Relaxed structures: I41/amd Mg2NF(001) on P213 ZrOS(100)

2 cells of Mg2NF(001) on 1 of ZrOS(100), with [1-10] along [010]; the film is strained by −2.9% and −2.9% in the plane and +2.7% along its normal. The learned potential PET-MAD placed the film on the substrate, for up to three pairs of terminations. DFT then relaxed up to 6 Å on each side of the interface, with the rest of the substrate held and the rest of the film rigid, and the same atoms of each slab alone.

The interface (16 F, 32 Mg, 16 N, 14 O, 14 S and 14 Zr atoms), relaxed in r2SCAN+rVV10:
106
Lattice="5.708 0 0 0 5.708 0 0 0 53.76" pbc="T T F"
O 0.837 0.576 7.243
S 3.427 5.129 7.342
Zr 4.854 1.415 7.412
S 0.43 3.29 8.349
O 3.295 2.33 8.393
Zr 1.885 0.961 8.882
Zr 3.895 3.849 9.656
S 5.213 0.503 10.106
O 2.337 5.128 10.181
S 2.393 2.365 11.202
O 5.17 3.416 11.251
Zr 1.05 4.66 11.72
Zr 4.686 1.832 12.508
O 0.54 0.54 12.99
S 3.327 5.235 13.057
S 0.473 3.327 14.003
O 3.394 2.314 14.07
Zr 1.832 1.022 14.553
Zr 3.876 3.876 15.362
O 2.314 5.168 15.844
S 5.235 0.473 15.912
S 2.381 2.381 16.857
O 5.168 3.394 16.924
Zr 1.022 4.686 17.407
Zr 4.686 1.832 18.216
O 0.54 0.54 18.698
S 3.327 5.235 18.765
S 0.473 3.327 19.711
O 3.394 2.314 19.779
Zr 1.832 1.022 20.261
Zr 3.892 3.878 21.074
O 2.31 5.147 21.516
S 5.235 0.481 21.601
S 2.371 2.362 22.596
O 5.18 3.4 22.633
Zr 1.034 4.7 23.097
Zr 4.664 1.87 23.938
O 0.381 0.489 24.433
S 3.29 5.2 24.428
S 0.632 3.369 25.407
Zr 1.928 1.158 25.611
O 3.595 2.231 25.615
Mg 0.41 4.93 27.475
Mg 3.538 2.48 27.555
N 1.858 0.828 27.667
F 4.745 0.897 28.058
F 1.97 3.687 28.261
N 4.795 3.765 28.332
Mg 0.488 2.283 28.496
Mg 3.356 5.185 28.489
Mg 4.773 3.743 30.325
Mg 1.899 0.864 30.474
N 0.503 2.272 30.699
N 3.316 5.19 30.702
F 3.337 2.308 30.776
F 0.482 5.15 30.854
Mg 4.759 0.881 31.118
Mg 1.916 3.725 31.089
Mg 0.483 2.304 32.871
Mg 3.337 5.158 32.871
F 1.911 0.877 33.276
N 4.764 0.877 33.278
N 1.91 3.731 33.278
F 4.765 3.731 33.276
Mg 3.337 2.304 33.684
Mg 0.483 5.158 33.684
Mg 4.763 0.876 35.435
Mg 1.909 3.73 35.435
F 0.482 2.305 35.842
N 3.337 2.304 35.842
N 0.483 5.158 35.842
F 3.337 5.159 35.842
Mg 1.909 0.878 36.248
Mg 4.763 3.732 36.248
Mg 3.337 2.304 37.998
Mg 0.483 5.158 37.998
N 1.91 0.877 38.405
F 4.765 0.877 38.403
F 1.911 3.731 38.403
N 4.764 3.731 38.405
Mg 0.483 2.304 38.811
Mg 3.337 5.158 38.811
Mg 1.909 0.876 40.562
Mg 4.763 3.73 40.562
N 0.483 2.304 40.969
F 3.337 2.305 40.969
F 0.482 5.159 40.969
N 3.337 5.158 40.969
Mg 4.763 0.878 41.375
Mg 1.909 3.732 41.375
Mg 0.481 2.306 43.103
Mg 3.335 5.16 43.103
F 1.908 0.879 43.422
F 4.762 3.733 43.422
N 4.763 0.878 43.546
N 1.909 3.732 43.546
Mg 3.336 2.304 43.95
Mg 0.482 5.158 43.95
Mg 4.761 0.877 45.794
Mg 1.907 3.731 45.794
N 3.333 2.306 46.05
N 0.479 5.16 46.05
Mg 1.906 0.878 46.526
Mg 4.76 3.732 46.526
F 0.48 2.306 46.603
F 3.334 5.16 46.603

The strained slab of I41/amd Mg2NF(001) alone (16 F, 32 Mg and 16 N atoms), relaxed in r2SCAN+rVV10:
64
Lattice="5.708 0 0 0 5.708 0 0 0 32" pbc="T T F"
F 4.771 0.88 6.534
F 1.917 3.735 6.535
Mg 3.345 2.308 6.598
Mg 0.49 5.162 6.598
N 1.917 0.882 7.055
N 4.771 3.735 7.055
Mg 0.49 2.308 7.328
Mg 3.344 5.162 7.328
Mg 1.918 0.882 9.167
Mg 4.771 3.735 9.167
N 0.491 2.309 9.561
N 3.345 5.163 9.561
F 3.345 2.308 9.665
F 0.49 5.162 9.664
Mg 4.772 0.882 10.011
Mg 1.918 3.736 10.011
Mg 0.491 2.309 11.747
Mg 3.345 5.163 11.747
F 1.919 0.882 12.152
N 4.772 0.882 12.154
N 1.918 3.736 12.154
F 4.773 3.736 12.152
Mg 3.346 2.309 12.56
Mg 0.492 5.163 12.56
Mg 4.772 0.881 14.311
Mg 1.918 3.735 14.311
F 0.491 2.31 14.717
N 3.345 2.309 14.718
N 0.491 5.163 14.718
F 3.345 5.164 14.717
Mg 1.917 0.883 15.124
Mg 4.771 3.737 15.124
Mg 3.345 2.309 16.874
Mg 0.491 5.163 16.874
N 1.918 0.882 17.281
F 4.773 0.882 17.279
F 1.919 3.736 17.279
N 4.772 3.736 17.281
Mg 0.492 2.309 17.687
Mg 3.346 5.163 17.687
Mg 1.918 0.881 19.438
Mg 4.772 3.735 19.438
N 0.491 2.309 19.845
F 3.345 2.31 19.844
F 0.491 5.164 19.844
N 3.345 5.163 19.845
Mg 4.771 0.883 20.251
Mg 1.917 3.737 20.251
Mg 0.49 2.311 21.979
Mg 3.344 5.165 21.979
F 1.917 0.884 22.298
F 4.771 3.738 22.298
N 4.771 0.883 22.422
N 1.917 3.737 22.422
Mg 3.344 2.309 22.825
Mg 0.49 5.163 22.825
Mg 4.769 0.882 24.67
Mg 1.915 3.736 24.67
N 3.341 2.311 24.926
N 0.487 5.165 24.926
Mg 1.914 0.883 25.402
Mg 4.768 3.737 25.402
F 0.488 2.311 25.479
F 3.342 5.165 25.479

The interface (16 F, 32 Mg, 16 N, 14 O, 14 S and 14 Zr atoms), relaxed in r2SCAN+rVV10:
106
Lattice="5.708 0 0 0 5.708 0 0 0 53.76" pbc="T T F"
S 2.578 2.355 7.073
O 5.412 3.293 7.231
Zr 1.189 4.28 7.916
Zr 4.662 1.896 8.464
O 0.548 0.471 8.735
S 3.433 5.222 8.986
O 3.439 2.306 10.084
S 0.511 3.268 10.075
Zr 1.829 0.99 10.37
Zr 3.849 3.899 11.347
S 5.26 0.463 11.825
O 2.299 5.192 11.751
S 2.381 2.381 12.793
O 5.168 3.394 12.86
Zr 1.022 4.686 13.342
Zr 4.686 1.832 14.152
O 0.54 0.54 14.634
S 3.327 5.235 14.701
S 0.473 3.327 15.647
O 3.394 2.314 15.714
Zr 1.832 1.022 16.196
Zr 3.876 3.876 17.006
O 2.314 5.168 17.488
S 5.235 0.473 17.555
S 2.381 2.381 18.501
O 5.168 3.394 18.568
Zr 1.022 4.686 19.05
Zr 4.686 1.832 19.86
O 0.54 0.54 20.342
S 3.327 5.235 20.409
S 0.458 3.317 21.377
O 3.401 2.336 21.465
Zr 1.839 1.031 21.864
Zr 3.91 3.844 22.823
O 2.288 5.122 23.068
S 5.205 0.439 23.157
S 2.325 2.333 24.284
O 5.21 3.319 24.475
Zr 1.017 4.736 24.627
Zr 4.521 1.636 25.602
S 3.223 5.105 25.9
O 0.345 0.405 25.952
N 4.36 1.937 27.704
Mg 2.864 3.433 27.733
Mg 0.155 0.293 27.873
F 1.49 1.818 28.315
Mg 2.906 0.413 28.506
N 1.468 4.637 28.473
Mg 0.058 3.232 28.697
F 4.377 4.751 28.693
Mg 1.487 4.678 30.477
Mg 4.301 1.828 30.712
F 0.036 0.397 30.891
N 2.902 0.433 30.863
N 0.021 3.213 30.876
F 2.893 3.26 30.971
Mg 4.322 4.688 31.196
Mg 1.463 1.82 31.264
Mg 2.889 0.397 33.024
Mg 0.035 3.251 33.024
N 1.462 1.824 33.431
F 4.317 1.824 33.429
F 1.463 4.678 33.429
N 4.316 4.678 33.431
Mg 0.036 0.397 33.837
Mg 2.89 3.251 33.837
Mg 1.462 1.825 35.588
Mg 4.316 4.679 35.588
N 0.035 0.397 35.995
F 2.889 0.396 35.994
F 0.035 3.25 35.994
N 2.889 3.251 35.995
Mg 4.316 1.823 36.401
Mg 1.462 4.677 36.401
Mg 0.035 0.397 38.151
Mg 2.889 3.251 38.151
F 1.463 1.824 38.556
N 4.316 1.824 38.558
N 1.462 4.678 38.558
F 4.317 4.678 38.556
Mg 2.89 0.397 38.965
Mg 0.036 3.251 38.965
Mg 4.316 1.825 40.715
Mg 1.462 4.679 40.715
F 0.035 0.396 41.122
N 2.889 0.397 41.122
F 2.889 3.25 41.122
N 0.035 3.251 41.122
Mg 1.462 1.823 41.528
Mg 4.316 4.677 41.528
Mg 2.888 0.395 43.257
Mg 0.034 3.249 43.257
F 4.315 1.822 43.575
F 1.461 4.676 43.575
N 1.461 1.823 43.699
N 4.315 4.677 43.699
Mg 0.034 0.397 44.103
Mg 2.888 3.251 44.103
Mg 1.46 1.824 45.947
Mg 4.314 4.678 45.947
N 0.031 0.395 46.203
N 2.885 3.249 46.203
Mg 4.312 1.823 46.679
Mg 1.458 4.677 46.679
F 2.886 0.395 46.756
F 0.033 3.249 46.756

The interface (16 F, 32 Mg, 16 N, 14 O, 14 S and 14 Zr atoms), relaxed in r2SCAN+rVV10:
106
Lattice="5.708 0 0 0 5.708 0 0 0 56" pbc="T T F"
S 5.55 0.614 7.541
O 5.296 3.346 8.559
Zr 0.767 4.808 9.092
Zr 4.797 1.88 9.719
S 3.228 5.301 10.072
O 0.475 0.588 10.448
O 3.336 2.386 11.191
S 0.463 3.357 11.352
Zr 1.879 1.055 11.844
Zr 3.884 3.859 12.585
O 2.33 5.158 13.068
S 5.209 0.477 13.185
S 2.381 2.381 14.101
O 5.168 3.394 14.168
Zr 1.022 4.686 14.65
Zr 4.686 1.832 15.46
O 0.54 0.54 15.942
S 3.327 5.235 16.009
O 3.394 2.314 17.022
S 0.473 3.327 16.955
Zr 1.832 1.022 17.505
Zr 3.876 3.876 18.314
O 2.314 5.168 18.796
S 5.235 0.473 18.863
S 2.381 2.381 19.809
O 5.168 3.394 19.876
Zr 1.022 4.686 20.358
Zr 4.686 1.832 21.168
O 0.54 0.54 21.65
S 3.327 5.235 21.717
O 3.361 2.325 22.676
S 0.47 3.33 22.7
Zr 1.832 1.008 23.225
Zr 3.835 3.85 23.996
S 5.192 0.51 24.506
O 2.34 5.17 24.556
S 2.399 2.317 25.499
O 4.996 3.461 25.673
Zr 0.882 4.623 25.919
Zr 4.806 1.872 27.118
O 0.248 0.259 27.343
S 1.048 3.19 28.008
N 4.334 1.867 29.153
Mg 0.338 0.321 29.293
Mg 2.966 3.495 29.535
F 4.537 4.764 30.015
N 1.723 4.968 30.258
Mg 3.157 0.627 30.421
Mg 0.308 3.451 30.404
F 1.813 2.129 30.659
Mg 1.724 4.922 32.257
N 0.255 3.462 32.634
N 3.218 0.628 32.66
Mg 4.593 2.039 32.652
F 0.328 0.616 32.845
F 3.147 3.482 32.781
Mg 1.742 2.051 32.927
Mg 4.586 4.896 33.06
Mg 3.164 0.617 34.81
Mg 0.31 3.471 34.81
N 1.738 2.044 35.217
F 4.592 2.044 35.215
F 1.738 4.898 35.215
N 4.592 4.898 35.217
Mg 0.311 0.618 35.623
Mg 3.165 3.471 35.623
Mg 1.737 2.045 37.374
Mg 4.591 4.899 37.374
N 0.31 0.617 37.781
F 3.164 0.616 37.781
F 0.31 3.47 37.781
N 3.164 3.471 37.781
Mg 4.591 2.044 38.187
Mg 1.737 4.898 38.187
Mg 0.31 0.617 39.937
Mg 3.164 3.471 39.937
F 1.738 2.044 40.342
N 4.592 2.044 40.344
N 1.738 4.898 40.344
F 4.592 4.898 40.342
Mg 3.165 0.618 40.751
Mg 0.311 3.471 40.751
Mg 4.591 2.045 42.502
Mg 1.737 4.899 42.502
F 0.31 0.616 42.908
N 3.164 0.617 42.908
N 0.31 3.471 42.908
F 3.164 3.47 42.908
Mg 1.737 2.044 43.314
Mg 4.591 4.898 43.314
Mg 3.163 0.616 45.042
Mg 0.309 3.47 45.042
F 4.59 2.042 45.361
F 1.736 4.896 45.361
N 1.737 2.043 45.485
N 4.591 4.897 45.485
Mg 0.309 0.617 45.889
Mg 3.163 3.471 45.889
Mg 1.735 2.044 47.733
Mg 4.589 4.898 47.733
N 0.307 0.615 47.989
N 3.161 3.47 47.989
F 3.162 0.616 48.542
Mg 4.588 2.043 48.465
F 0.308 3.47 48.542
Mg 1.734 4.897 48.465
